Relaxed structures from a DFT study of an O dangling bond (backed by three Hf) near the interface of amorphous HfO2 on monolayer WS2

They can include metastable forms and reference structures, such as a clean host or a free molecule. Learned potentials proposed many of the starting structures, and made any amorphous part.

A periodic cell (H7Hf46O96S32W16, charge +1), relaxed in HSE06+D3(BJ):
197
Lattice="12.6808 0 0 0 10.9819 0 0 0 19.6542" pbc="T T T"
S 1.339 1.338 1.526
S 4.487 1.343 1.527
S 7.663 1.335 1.494
S 10.859 1.342 1.526
S 2.913 4.079 1.546
S 6.073 4.085 1.514
S 9.274 4.075 1.512
S 12.445 4.074 1.517
S 1.343 6.825 1.514
S 4.483 6.843 1.547
S 7.661 6.831 1.5
S 10.855 6.816 1.492
S 2.929 9.587 1.52
S 6.078 9.581 1.531
S 9.265 9.575 1.497
S 12.451 9.582 1.492
W 9.253 0.422 3.046
W 7.671 3.171 3.045
W 9.254 5.916 3.042
W 7.672 8.655 3.048
W 10.862 8.654 3.029
W 2.914 0.425 3.085
W 6.082 0.428 3.067
W 12.438 0.413 3.068
W 1.333 3.162 3.091
W 4.504 3.168 3.082
W 10.854 3.176 3.072
W 2.916 5.913 3.086
W 6.088 5.917 3.066
W 12.437 5.911 3.058
W 1.341 8.657 3.056
W 4.502 8.668 3.085
S 1.317 1.323 4.629
S 4.506 1.337 4.632
S 7.672 1.345 4.601
S 10.825 1.33 4.608
S 2.926 4.084 4.641
S 6.102 4.087 4.612
S 9.251 4.092 4.603
S 12.429 4.098 4.623
S 1.331 6.833 4.62
S 4.512 6.83 4.628
S 7.679 6.834 4.602
S 10.834 6.829 4.581
S 2.911 9.57 4.628
S 6.102 9.578 4.624
S 9.27 9.553 4.564
S 12.436 9.553 4.59
H 9.011 10.113 6.69
H 11.291 7.45 6.909
H 8.969 3.403 7.144
O 2.474 2.058 7.242
O 11.859 10.671 7.271
O 12.02 2.582 7.351
H 6.278 5.431 7.448
O 12.136 7.536 7.36
O 9.115 10.785 7.368
Hf 10.687 1.204 7.55
O 1.575 4.778 7.628
O 6.71 6.29 7.568
O 3.614 6.625 7.672
O 5.313 3.892 7.829
O 4.284 9.819 7.846
O 8.914 2.828 7.921
O 1.881 9.802 7.972
Hf 3.073 0.546 8.337
O 5.151 1.109 8.294
Hf 1.011 2.873 8.333
Hf 3.574 4.733 8.298
O 10.989 5.031 8.338
Hf 12.628 9.308 8.405
O 7.539 8.988 8.511
Hf 0.088 5.845 8.568
Hf 3.22 8.247 8.629
Hf 6.567 2.602 8.688
Hf 5.954 10.227 8.868
O 1.266 7.542 9.075
O 7.474 0.68 9.289
O 1.035 1.137 9.308
Hf 7.186 7.055 9.262
O 9.087 6.443 9.439
O 10.685 8.849 9.423
Hf 9.079 10.065 9.422
O 10.427 0.735 9.456
O 2.94 3.218 9.609
O 7.479 4.38 9.597
Hf 9.603 4.423 9.595
O 5.28 8.09 9.576
O 0.527 4.267 9.884
O 3.705 5.532 10.197
O 3.147 0.201 10.352
O 0.418 9.729 10.367
O 12.191 6.558 10.47
O 5.943 2.543 10.567
O 11.072 3.201 10.596
O 3.04 8.308 10.753
O 5.766 10.562 10.81
Hf 10.204 7.36 10.937
O 8.44 8.542 10.88
O 8.518 2.637 11.087
O 6.479 6.214 11.096
Hf 1.157 0.542 11.193
Hf 0.867 7.973 11.182
Hf 10.274 1.578 11.341
Hf 4.609 6.995 11.268
O 8.856 10.924 11.347
O 10.244 5.355 11.378
Hf 7.081 1.06 11.464
Hf 2.965 3.987 11.476
Hf 6.856 4.157 11.584
Hf 12.184 4.676 11.625
Hf 4.019 10.204 11.884
O 1.501 5.384 11.988
O 1.785 2.309 12.121
O 11.624 8.274 12.143
O 12.026 0.785 12.215
O 4.902 4.201 12.334
O 5.18 8.588 12.518
O 2.05 10.244 12.501
Hf 8.263 9.297 12.786
O 9.268 7.401 13.023
O 1.518 7.884 13.044
O 4.543 0.626 13.099
O 6.864 2.413 13.126
O 8.204 4.663 13.09
O 3.748 6.508 13.1
O 7.124 10.86 13.22
O 9.804 1.704 13.34
O 12.296 3.603 13.39
O 9.954 9.837 13.556
O 2.794 4.024 13.715
O 12.199 6.177 13.68
Hf 1.788 6.071 13.982
Hf 11.193 0.37 14.135
Hf 1.325 2.613 14.15
Hf 11.059 7.957 14.059
O 6.033 5.941 14.209
Hf 8.538 3.004 14.348
Hf 4.954 7.687 14.32
Hf 4.654 4.455 14.449
Hf 8.061 6.277 14.405
O 7.154 8.295 14.419
Hf 1.61 9.462 14.39
Hf 5.91 0.907 14.48
O 12.257 9.591 14.572
O 1.703 0.557 14.683
O 3.566 9.116 14.855
O 4.822 2.519 15.194
Hf 11.581 4.789 15.164
O 10.009 6.187 15.159
O 0.953 4.585 15.335
O 12.452 1.788 15.376
O 1.38 7.544 15.398
O 10.2 3.286 15.492
O 3.485 5.886 15.451
O 7.833 4.552 15.573
O 7.567 1.759 15.668
O 5.718 10.335 15.731
O 10.228 0.546 15.831
O 9.947 8.726 15.923
O 2.28 2.618 16.127
O 11.993 6.582 16.442
O 5.214 7.778 16.364
O 7.881 6.966 16.535
O 5.308 4.544 16.635
Hf 6.963 8.823 16.557
Hf 1.312 0.761 16.727
O 1.649 9.699 16.657
Hf 3.875 9.549 16.862
Hf 11.244 2.132 17.049
Hf 4.246 2.495 17.143
Hf 10.208 7.124 17.098
O 11.838 4.122 17.16
O 3.356 0.563 17.32
Hf 1.237 4.011 17.302
Hf 0.865 7.749 17.251
O 8.097 10.433 17.266
Hf 7.202 5.134 17.37
Hf 3.816 6.022 17.445
Hf 10.369 10.223 17.355
O 12.129 0.148 17.451
Hf 7.753 1.681 17.651
O 1.643 5.956 17.833
O 3.044 7.94 17.799
O 5.812 1.65 18.011
O 0.55 2.251 18.015
O 3.252 4.044 18.049
O 11.473 8.468 18.012
O 9.746 1.263 18.19
O 7.878 3.515 18.206
O 8.459 9.328 18.155
O 5.587 9.397 18.155
O 9.121 5.838 18.338
O 5.668 6.135 18.529
H 5.803 10.191 18.652
H 9.487 5.158 18.912
H 5.813 6.866 19.135

A periodic cell (H7Hf46O96S32W16, net moment 1 μB), relaxed in HSE06+D3(BJ):
197
Lattice="12.6808 0 0 0 10.9819 0 0 0 19.6542" pbc="T T T"
S 1.326 1.365 1.524
S 4.476 1.37 1.526
S 7.65 1.362 1.5
S 10.843 1.369 1.528
S 2.9 4.105 1.544
S 6.062 4.108 1.514
S 9.258 4.097 1.511
S 12.429 4.1 1.516
S 10.838 6.843 1.485
S 1.33 6.852 1.51
S 4.471 6.869 1.542
S 7.649 6.857 1.494
S 2.916 9.614 1.517
S 6.065 9.61 1.53
S 9.246 9.611 1.492
S 12.436 9.612 1.486
W 7.658 3.197 3.049
W 9.24 5.943 3.038
W 7.658 8.682 3.043
W 10.845 8.682 3.02
W 9.239 0.45 3.051
W 12.424 0.44 3.066
W 2.9 0.453 3.083
W 6.069 0.454 3.07
W 1.319 3.189 3.089
W 4.491 3.195 3.081
W 10.839 3.202 3.073
W 2.903 5.94 3.082
W 6.076 5.943 3.062
W 12.423 5.939 3.053
W 1.327 8.684 3.052
W 4.489 8.694 3.081
S 1.304 1.351 4.627
S 4.491 1.365 4.632
S 7.657 1.371 4.607
S 10.815 1.356 4.61
S 2.912 4.112 4.639
S 6.087 4.116 4.612
S 9.239 4.122 4.604
S 12.416 4.127 4.622
S 1.317 6.86 4.616
S 4.498 6.857 4.624
S 7.667 6.861 4.598
S 10.82 6.859 4.575
S 2.896 9.596 4.625
S 6.088 9.602 4.622
S 9.256 9.576 4.561
S 12.42 9.578 4.585
H 9.019 10.107 6.688
H 11.278 7.437 6.944
O 2.469 2.039 7.244
H 8.985 3.409 7.158
O 11.873 10.66 7.277
O 12.035 2.574 7.353
O 12.134 7.521 7.371
O 9.128 10.781 7.364
H 6.281 5.434 7.462
Hf 10.702 1.194 7.555
O 1.58 4.771 7.638
O 6.707 6.297 7.578
O 3.616 6.626 7.669
O 5.312 3.891 7.824
O 4.286 9.804 7.848
O 8.921 2.822 7.924
O 1.886 9.785 7.98
Hf 3.073 0.529 8.34
O 5.149 1.101 8.285
Hf 1.022 2.864 8.349
Hf 3.58 4.737 8.31
O 10.99 5.014 8.357
Hf 12.633 9.293 8.422
O 7.538 8.984 8.509
Hf 0.086 5.831 8.586
Hf 6.567 2.598 8.688
Hf 3.229 8.234 8.653
Hf 5.955 10.222 8.872
O 1.271 7.529 9.084
O 7.475 0.679 9.271
O 1.04 1.128 9.319
Hf 7.183 7.053 9.281
O 10.685 8.846 9.424
Hf 9.079 10.059 9.423
O 10.439 0.724 9.454
O 9.085 6.434 9.453
O 2.948 3.218 9.61
O 7.468 4.386 9.594
Hf 9.595 4.412 9.622
O 5.279 8.088 9.595
O 0.543 4.259 9.906
O 3.699 5.544 10.2
O 3.154 0.186 10.348
O 0.431 9.716 10.376
O 12.186 6.548 10.471
O 5.937 2.54 10.557
O 11.082 3.198 10.604
O 3.044 8.294 10.776
O 5.774 10.568 10.807
O 8.437 8.541 10.877
Hf 10.204 7.356 10.954
O 8.529 2.641 11.056
O 6.476 6.217 11.107
Hf 1.162 0.532 11.21
Hf 0.866 7.952 11.201
Hf 10.284 1.57 11.34
Hf 4.604 6.983 11.315
O 8.854 10.929 11.332
O 10.247 5.348 11.393
Hf 7.086 1.065 11.462
Hf 2.947 3.993 11.483
Hf 6.84 4.156 11.587
Hf 12.184 4.672 11.65
Hf 4.028 10.196 11.886
O 1.502 5.412 11.993
O 1.793 2.306 12.124
O 11.633 8.267 12.136
O 12.033 0.784 12.212
O 4.885 4.228 12.325
O 5.205 8.599 12.521
O 2.065 10.245 12.511
Hf 8.264 9.298 12.79
O 9.279 7.403 13.012
O 4.551 0.621 13.091
O 6.861 2.426 13.09
O 8.195 4.673 13.067
O 1.52 7.886 13.058
O 3.762 6.536 13.156
O 7.134 10.871 13.214
O 9.808 1.709 13.322
O 12.31 3.6 13.393
O 9.963 9.85 13.516
O 2.784 4.034 13.714
O 12.196 6.172 13.701
Hf 1.784 6.077 14.009
Hf 11.188 0.374 14.147
Hf 11.062 7.962 14.07
Hf 1.324 2.612 14.165
O 6.028 5.953 14.22
Hf 8.543 3.016 14.322
Hf 8.063 6.285 14.407
Hf 5.02 7.736 14.358
O 7.182 8.306 14.421
Hf 1.614 9.46 14.407
Hf 5.91 0.891 14.488
Hf 4.643 4.474 14.468
O 12.268 9.61 14.535
O 1.717 0.552 14.693
O 3.566 9.096 14.873
O 4.809 2.513 15.174
Hf 11.566 4.81 15.219
O 9.998 6.199 15.168
O 12.454 1.776 15.372
O 0.943 4.581 15.353
O 1.334 7.54 15.409
O 10.199 3.292 15.483
O 7.823 4.536 15.542
O 3.448 5.853 15.491
O 7.548 1.779 15.602
O 5.724 10.309 15.724
O 10.207 0.558 15.827
O 10.019 8.734 15.835
O 2.278 2.61 16.131
O 5.233 7.788 16.398
O 11.951 6.553 16.509
O 7.857 6.929 16.49
O 5.295 4.525 16.624
Hf 1.299 0.739 16.737
Hf 7.049 8.85 16.651
O 1.646 9.684 16.666
Hf 3.892 9.523 16.877
Hf 11.24 2.103 17.057
Hf 4.243 2.478 17.13
Hf 10.129 7.186 17.127
O 11.843 4.087 17.185
O 8.103 10.494 17.198
O 3.353 0.547 17.325
Hf 1.239 3.997 17.317
Hf 0.819 7.734 17.273
O 12.097 0.147 17.437
Hf 7.205 5.088 17.352
Hf 10.295 10.198 17.357
Hf 3.811 6.015 17.465
Hf 7.757 1.597 17.575
O 3.052 7.928 17.826
O 1.636 5.942 17.864
O 5.813 1.608 17.97
O 0.568 2.228 18.033
O 11.537 8.493 17.982
O 3.258 4.022 18.066
O 9.75 1.278 18.204
O 7.859 3.459 18.168
O 8.773 8.754 18.155
O 5.622 9.434 18.182
O 9.122 5.758 18.292
O 5.678 6.089 18.54
H 5.819 10.284 18.59
H 9.51 5.035 18.791
H 5.851 6.829 19.127

A periodic cell (H7Hf46O96S32W16, charge -1), relaxed in HSE06+D3(BJ):
197
Lattice="12.6808 0 0 0 10.9819 0 0 0 19.6542" pbc="T T T"
S 1.283 1.313 1.521
S 4.435 1.317 1.522
S 7.609 1.31 1.498
S 10.8 1.316 1.524
S 9.214 4.046 1.504
S 2.857 4.053 1.539
S 6.021 4.056 1.507
S 12.387 4.05 1.51
S 1.287 6.803 1.507
S 4.428 6.817 1.538
S 7.609 6.806 1.489
S 10.796 6.795 1.479
S 2.873 9.563 1.515
S 6.022 9.554 1.526
S 9.201 9.561 1.487
S 12.393 9.562 1.484
W 9.196 0.399 3.05
W 7.616 3.145 3.045
W 9.2 5.891 3.032
W 12.379 5.89 3.049
W 7.615 8.631 3.041
W 10.801 8.632 3.017
W 2.858 0.402 3.08
W 6.028 0.401 3.066
W 12.383 0.39 3.065
W 1.277 3.138 3.084
W 4.449 3.144 3.076
W 10.796 3.153 3.067
W 2.86 5.888 3.078
W 6.034 5.891 3.056
W 1.283 8.634 3.05
W 4.447 8.642 3.079
S 1.264 1.301 4.626
S 4.45 1.313 4.628
S 7.614 1.321 4.604
S 10.776 1.31 4.607
S 2.869 4.06 4.633
S 6.045 4.065 4.607
S 9.197 4.072 4.598
S 12.373 4.078 4.616
S 1.274 6.809 4.612
S 4.456 6.803 4.62
S 7.625 6.807 4.592
S 10.778 6.808 4.573
S 2.854 9.545 4.623
S 6.046 9.549 4.621
S 9.213 9.525 4.561
S 12.375 9.528 4.583
H 9.037 10.11 6.685
H 11.27 7.443 6.984
O 2.471 2.037 7.236
H 9.011 3.428 7.16
O 11.904 10.668 7.279
O 12.059 2.582 7.352
O 12.142 7.526 7.377
O 9.155 10.788 7.354
H 6.297 5.465 7.474
Hf 10.728 1.199 7.555
O 1.599 4.782 7.64
O 6.716 6.332 7.585
O 3.633 6.649 7.663
O 5.322 3.91 7.817
O 4.304 9.81 7.846
O 8.938 2.835 7.92
O 1.906 9.788 7.983
Hf 3.087 0.531 8.335
O 5.16 1.116 8.273
Hf 3.597 4.764 8.318
Hf 1.045 2.873 8.357
O 11.003 5.02 8.365
Hf 12.653 9.297 8.434
O 7.551 9.005 8.506
Hf 0.099 5.836 8.596
Hf 6.581 2.618 8.685
Hf 3.257 8.241 8.675
Hf 5.969 10.241 8.873
O 1.291 7.534 9.086
O 7.49 0.702 9.253
O 1.06 1.14 9.327
Hf 7.191 7.077 9.3
O 10.461 0.735 9.448
O 10.699 8.865 9.422
Hf 9.092 10.076 9.423
O 9.096 6.45 9.462
O 2.967 3.238 9.604
O 7.472 4.415 9.585
Hf 9.602 4.426 9.637
O 5.29 8.109 9.613
O 0.571 4.274 9.919
O 3.711 5.575 10.198
O 3.175 0.184 10.335
O 0.458 9.72 10.379
O 5.943 2.563 10.544
O 12.193 6.56 10.467
O 11.104 3.218 10.604
O 3.062 8.294 10.8
O 5.799 10.596 10.804
O 8.448 8.565 10.872
O 8.553 2.671 11.022
Hf 10.217 7.373 10.965
O 6.489 6.247 11.117
Hf 1.18 0.541 11.222
Hf 0.88 7.95 11.212
Hf 10.307 1.588 11.335
O 8.867 10.957 11.319
O 10.262 5.363 11.401
Hf 4.611 6.984 11.371
Hf 7.103 1.096 11.459
Hf 2.947 4.016 11.484
Hf 6.84 4.182 11.584
Hf 12.199 4.69 11.668
Hf 4.051 10.211 11.883
O 1.524 5.455 11.989
O 1.821 2.317 12.122
O 11.655 8.28 12.128
O 12.05 0.799 12.2
O 4.886 4.3 12.31
O 5.242 8.631 12.517
O 2.094 10.265 12.517
Hf 8.28 9.327 12.794
O 6.872 2.473 13.045
O 8.192 4.717 13.05
O 9.305 7.429 12.999
O 4.575 0.651 13.064
O 1.532 7.904 13.063
O 3.795 6.584 13.226
O 7.158 10.913 13.212
O 9.822 1.741 13.303
O 12.338 3.601 13.38
O 9.981 9.875 13.498
O 2.793 4.061 13.705
O 12.21 6.173 13.696
Hf 1.794 6.101 14.03
Hf 11.083 7.978 14.079
Hf 11.194 0.399 14.155
Hf 1.343 2.625 14.174
O 6.04 6.01 14.249
Hf 8.554 3.062 14.295
Hf 8.088 6.323 14.418
Hf 5.114 7.834 14.4
O 7.239 8.347 14.422
Hf 1.627 9.474 14.417
Hf 5.913 0.906 14.492
Hf 4.644 4.534 14.487
O 12.289 9.646 14.501
O 1.743 0.564 14.701
O 3.566 9.082 14.886
O 4.799 2.54 15.154
Hf 11.569 4.836 15.248
O 10.014 6.218 15.154
O 12.467 1.784 15.365
O 0.946 4.581 15.358
O 1.312 7.557 15.408
O 7.517 1.865 15.543
O 10.203 3.315 15.474
O 7.832 4.565 15.527
O 3.404 5.823 15.539
O 5.686 10.308 15.68
O 10.198 0.594 15.813
O 10.097 8.742 15.803
O 2.279 2.618 16.136
O 5.28 7.83 16.435
O 11.966 6.533 16.533
O 7.875 6.946 16.488
O 5.295 4.544 16.617
Hf 1.288 0.733 16.743
O 1.652 9.686 16.67
Hf 7.15 8.911 16.765
Hf 3.914 9.527 16.882
O 8.08 10.633 17.039
Hf 11.236 2.085 17.056
Hf 4.237 2.479 17.113
O 11.85 4.069 17.2
Hf 10.107 7.204 17.177
O 3.347 0.555 17.333
Hf 1.24 3.999 17.324
Hf 7.211 5.106 17.342
Hf 0.795 7.733 17.287
Hf 10.21 10.181 17.349
O 12.066 0.15 17.426
Hf 7.755 1.616 17.509
Hf 3.806 6.014 17.489
O 3.08 7.933 17.844
O 5.809 1.582 17.934
O 1.641 5.938 17.9
O 0.585 2.221 18.046
O 11.604 8.496 17.99
O 3.267 4.012 18.083
O 8.922 8.631 18.095
O 9.728 1.322 18.204
O 7.798 3.48 18.184
O 9.172 5.661 18.243
O 5.66 9.563 18.192
H 5.804 10.483 18.461
H 9.551 4.868 18.624
O 5.685 6.086 18.558
H 5.864 6.822 19.145

A periodic cell (H15Hf92O192S64W32, charge +1), relaxed in HSE06+D3(BJ):
395
Lattice="12.6809 10.9819 0 -12.6808 10.9819 0 0 0 19.6542" pbc="T T T"
S 1.336 1.377 1.532
S -3.415 4.113 1.521
S -0.244 4.113 1.524
S -5.026 6.869 1.513
S -1.836 6.857 1.499
S 1.337 6.864 1.517
S 4.479 6.882 1.547
S 7.657 6.869 1.502
S -9.755 9.626 1.53
S -6.609 9.624 1.549
S -3.427 9.632 1.532
S -0.24 9.625 1.499
S 2.921 9.628 1.522
S 6.072 9.622 1.53
S 9.26 9.616 1.5
S -8.194 12.363 1.54
S -5.026 12.359 1.519
S -1.834 12.366 1.545
S 1.329 12.361 1.535
S 4.48 12.367 1.532
S 7.657 12.359 1.501
S 10.853 12.365 1.532
S -6.61 15.102 1.524
S -3.416 15.091 1.525
S -0.245 15.095 1.529
S 6.067 15.106 1.524
S -1.832 17.835 1.499
S 1.338 17.845 1.523
S -0.235 20.603 1.496
S 2.909 4.117 1.551
S 2.906 15.101 1.556
S 4.479 17.864 1.556
W -1.823 8.692 3.041
W 7.664 8.695 3.048
W -3.434 16.938 3.05
W -1.826 19.675 3.032
W -0.249 0.452 3.073
W -1.835 3.214 3.08
W 1.327 3.201 3.096
W -6.6 5.955 3.076
W -3.433 5.954 3.053
W -0.251 5.95 3.062
W 2.91 5.953 3.088
W 6.082 5.957 3.07
W -8.185 8.706 3.098
W -5.021 8.693 3.069
W 1.334 8.697 3.059
W 4.496 8.708 3.085
W -9.773 11.447 3.095
W -0.251 11.434 3.08
W 2.906 11.447 3.09
W 6.076 11.448 3.071
W 9.247 11.443 3.05
W -6.604 11.45 3.089
W -3.438 11.454 3.073
W -8.183 14.191 3.092
W -5.018 14.193 3.065
W -1.834 14.199 3.088
W 1.326 14.184 3.101
W 4.497 14.189 3.091
W 7.665 14.191 3.055
W -0.251 16.933 3.067
W 2.91 16.935 3.096
W 1.334 19.678 3.063
S 1.309 1.364 4.635
S -3.435 4.13 4.613
S -0.257 4.138 4.63
S 2.918 4.127 4.646
S -5.008 6.867 4.616
S -1.851 6.866 4.59
S 1.326 6.872 4.623
S 4.505 6.872 4.63
S 7.672 6.877 4.606
S -9.779 9.61 4.638
S -6.589 9.615 4.643
S -3.415 9.59 4.578
S -0.247 9.59 4.599
S 2.906 9.608 4.63
S 6.095 9.617 4.625
S 9.262 9.591 4.566
S 1.313 12.344 4.638
S 10.82 12.348 4.615
S -8.186 12.363 4.646
S -5.02 12.372 4.628
S -1.856 12.355 4.627
S 4.5 12.357 4.638
S 7.665 12.363 4.607
S -6.589 15.115 4.624
S -3.435 15.12 4.618
S -0.256 15.123 4.637
S 6.095 15.107 4.622
S 4.505 17.85 4.64
S -1.854 17.853 4.588
S 1.325 17.856 4.629
S -0.252 20.575 4.594
S 2.92 15.105 4.651
H -3.656 10.111 6.691
H 9.011 10.107 6.701
H -1.414 7.439 6.945
H -1.402 18.417 6.941
H -3.705 3.393 7.159
O -10.213 13.022 7.242
O 2.478 13.023 7.25
H -3.686 14.39 7.155
O -0.813 10.661 7.276
O 11.86 10.658 7.282
O -0.656 2.57 7.355
O -0.556 7.522 7.369
O -3.554 10.784 7.368
O 9.117 10.779 7.378
O -0.643 13.557 7.354
H -6.404 16.413 7.444
O -0.547 18.502 7.372
H 6.283 16.404 7.473
O 1.57 4.766 7.631
O -5.969 6.284 7.587
O 6.712 6.289 7.56
Hf -1.979 12.181 7.557
Hf 10.691 12.175 7.568
O 1.585 15.75 7.64
O 3.61 6.618 7.661
O 3.621 17.599 7.681
O -8.396 9.801 7.847
O 4.284 9.805 7.848
O -7.374 14.869 7.816
O 5.316 14.862 7.838
O -3.752 13.803 7.921
O 8.919 13.795 7.931
O -10.797 9.784 7.977
O 1.882 9.786 7.977
Hf 1.014 2.859 8.344
Hf 3.57 4.728 8.296
O -1.698 5.014 8.342
Hf -9.609 11.51 8.335
Hf 3.074 11.51 8.346
O -7.53 12.08 8.275
O 5.151 12.075 8.303
Hf 1.024 13.844 8.349
Hf 3.583 15.709 8.317
Hf -0.053 9.293 8.417
O -1.689 15.997 8.358
Hf -0.05 20.275 8.416
O -5.141 8.983 8.505
O 7.541 8.976 8.517
Hf 0.08 5.829 8.576
Hf 3.219 8.232 8.635
Hf 0.091 16.812 8.583
Hf -9.451 8.231 8.65
Hf -6.113 13.58 8.673
Hf 6.566 13.57 8.706
Hf -6.724 10.222 8.862
Hf 5.953 10.21 8.879
O 1.263 7.525 9.075
O 1.272 18.51 9.085
O 1.033 1.123 9.314
Hf 7.185 7.037 9.266
Hf -5.496 7.057 9.281
O -5.204 11.66 9.27
O 7.473 11.65 9.298
O 1.039 12.106 9.319
O -3.596 6.43 9.449
O -1.996 8.84 9.426
Hf -3.598 10.057 9.42
Hf 9.078 10.053 9.435
O -1.996 19.82 9.43
O -2.239 11.703 9.456
O 10.431 11.702 9.469
O -3.594 17.412 9.453
O 2.939 3.211 9.606
Hf -3.082 4.412 9.609
O -7.4 8.083 9.596
O 5.278 8.079 9.577
O 2.947 14.189 9.618
O 7.478 15.346 9.608
O -5.21 15.366 9.582
Hf -3.081 15.387 9.619
O 0.528 4.254 9.896
O 0.539 15.241 9.897
O 3.691 5.533 10.189
O 3.716 16.506 10.212
O -9.534 11.163 10.344
O 0.423 9.711 10.375
O 3.152 11.167 10.356
O 0.421 20.697 10.373
O -0.502 6.543 10.467
O -6.74 13.52 10.541
O -0.485 17.53 10.479
O -1.61 3.189 10.604
O 5.938 13.514 10.581
O -1.592 14.174 10.605
O 3.037 8.296 10.756
O 5.772 10.545 10.819
O -6.912 10.569 10.797
O 3.044 19.267 10.775
O -4.246 8.534 10.873
O 8.441 8.533 10.887
Hf -2.475 18.33 10.949
Hf -2.48 7.349 10.952
O -6.195 6.208 11.111
O 6.468 6.209 11.092
O -4.146 13.625 11.051
O 8.518 13.604 11.095
Hf 0.861 7.947 11.189
Hf -11.52 11.511 11.202
Hf 1.155 11.509 11.207
Hf 0.871 18.942 11.196
Hf 4.6 6.984 11.278
O -3.821 10.921 11.332
Hf -2.393 12.548 11.34
Hf 4.613 17.959 11.311
O -2.441 5.342 11.389
O 8.855 10.914 11.357
Hf -5.591 12.044 11.444
Hf 10.275 12.549 11.355
O -2.428 16.325 11.39
Hf 2.945 3.988 11.474
Hf 7.078 12.031 11.479
Hf 2.973 14.953 11.492
Hf -0.504 4.666 11.642
Hf -5.843 15.133 11.573
Hf 6.859 15.13 11.601
Hf -0.487 15.651 11.64
Hf -8.654 10.191 11.878
Hf 4.02 10.195 11.895
O 1.49 5.397 11.984
O 1.52 16.358 11.998
O 1.784 2.3 12.12
O -1.056 8.256 12.147
O 1.795 13.276 12.128
O -1.053 19.246 12.149
O -0.65 0.768 12.219
O -0.652 11.755 12.222
O -7.798 15.187 12.316
O 4.908 15.199 12.346
O -7.47 8.597 12.514
O 5.176 8.576 12.524
O -10.625 10.226 12.501
O 2.058 10.242 12.513
Hf -4.423 9.293 12.783
Hf 8.268 9.29 12.796
O -3.41 7.393 13.017
O 1.52 7.88 13.042
O -3.408 18.376 13.025
O -4.476 4.654 13.099
O 3.74 6.501 13.107
O -8.148 11.605 13.08
O 4.558 11.609 13.092
O -5.823 13.408 13.07
O 6.866 13.388 13.133
O -4.493 15.661 13.063
O 1.516 18.85 13.056
O -5.557 10.866 13.196
O 7.13 10.852 13.233
O 3.772 17.511 13.157
O -2.883 12.679 13.322
O -0.38 3.591 13.394
O 9.814 12.675 13.351
O -0.376 14.568 13.39
O -2.732 9.832 13.546
O 9.961 9.825 13.561
O 2.778 4.025 13.708
O -0.488 6.163 13.691
O 2.805 14.991 13.722
O -0.479 17.14 13.675
Hf 1.771 6.068 13.994
Hf 1.807 17.041 13.999
Hf -1.633 7.953 14.074
Hf 11.204 11.336 14.144
Hf -1.615 18.922 14.067
Hf 1.322 2.604 14.157
O 6.025 5.935 14.204
O -6.644 5.952 14.234
Hf -1.508 11.35 14.156
Hf 1.331 13.577 14.162
Hf 4.946 7.679 14.328
Hf -4.144 14.001 14.308
Hf 4.642 4.452 14.446
Hf -4.613 6.281 14.426
Hf -7.65 7.738 14.354
O -5.493 8.313 14.414
O 7.152 8.288 14.425
Hf 1.599 9.45 14.399
Hf 8.544 13.98 14.355
Hf -4.626 17.258 14.409
Hf 1.621 20.427 14.399
Hf -6.775 11.88 14.463
Hf 5.91 11.881 14.492
Hf 4.658 15.446 14.478
O -0.432 9.595 14.556
O -0.417 20.555 14.579
O -10.978 11.52 14.684
O 1.707 11.526 14.695
O -9.11 9.101 14.861
O 3.56 9.102 14.86
Hf -1.106 4.796 15.204
O -2.674 6.188 15.17
O -7.88 13.489 15.161
O 4.817 13.49 15.204
Hf -1.1 15.752 15.163
O -2.669 17.159 15.153
O 0.95 4.566 15.347
O 0.952 15.547 15.339
O -0.229 1.767 15.377
O 1.352 7.539 15.389
O -0.235 12.755 15.372
O 1.389 18.507 15.409
O -2.481 3.277 15.51
O 3.476 5.879 15.455
O -2.486 14.262 15.465
O -4.841 15.536 15.549
O 3.458 16.815 15.495
O -4.861 4.528 15.572
O -5.157 12.789 15.57
O -6.962 10.315 15.702
O 5.714 10.318 15.726
O 7.571 12.725 15.666
O -2.491 11.535 15.835
O 10.23 11.507 15.835
O -2.736 8.717 15.906
O 9.957 8.711 15.924
O 2.28 2.599 16.123
O 2.27 13.578 16.139
O -7.43 7.817 16.38
O 5.21 7.761 16.375
O -0.687 17.556 16.438
O -0.686 6.526 16.473
O -4.83 6.948 16.506
O 7.887 6.955 16.54
Hf 6.954 8.803 16.568
Hf -5.598 8.918 16.602
O -7.38 15.501 16.614
O -11.019 9.674 16.667
O 1.641 9.683 16.657
Hf -11.351 11.717 16.731
Hf 1.272 11.716 16.736
O 5.3 15.51 16.651
Hf -8.764 9.512 16.866
Hf 3.857 9.53 16.869
Hf -1.425 2.103 17.054
Hf -2.489 7.133 17.146
Hf -1.462 13.089 17.057
Hf 4.228 13.442 17.15
Hf -8.423 13.459 17.123
Hf -2.478 18.084 17.096
O -0.834 4.08 17.187
O -4.599 10.539 17.191
O -0.85 15.089 17.158
Hf 1.245 3.989 17.312
Hf 0.837 7.728 17.264
O 8.1 10.41 17.268
O -9.311 11.521 17.312
O 3.332 11.525 17.337
Hf 1.226 14.972 17.308
Hf 0.87 18.712 17.259
Hf -5.482 5.131 17.363
Hf -2.416 10.2 17.377
Hf 10.371 10.199 17.357
O -0.61 11.128 17.433
Hf -5.47 16.055 17.368
Hf 3.813 6.005 17.451
O 12.133 11.103 17.455
Hf -4.924 12.551 17.539
Hf 3.812 16.97 17.468
Hf 7.746 12.644 17.648
O 3.05 7.924 17.813
O 3.062 18.896 17.814
O 1.656 5.926 17.855
O 1.634 16.917 17.856
O 0.57 2.216 18.023
O -1.054 8.474 17.951
O -6.862 12.6 17.966
O 5.801 12.571 17.998
O 0.539 13.216 18.028
O -1.214 19.426 18.025
O 3.264 4.014 18.052
O 3.245 14.993 18.071
O 8.461 9.307 18.159
O -7.016 9.422 18.17
O 5.577 9.421 18.157
O 9.743 12.233 18.193
O -2.93 12.264 18.213
O -4.802 14.443 18.159
O 7.819 14.468 18.223
O -3.514 5.684 18.257
O -3.694 8.533 18.284
O -3.553 16.785 18.335
O -7.012 6.133 18.545
O 5.67 6.086 18.534
H -6.824 10.263 18.598
H 5.781 10.266 18.57
H -3.145 4.925 18.714
H -3.182 16.078 18.871
H -6.866 6.934 19.052
H 5.829 6.804 19.15
H -3.808 8.42 19.228
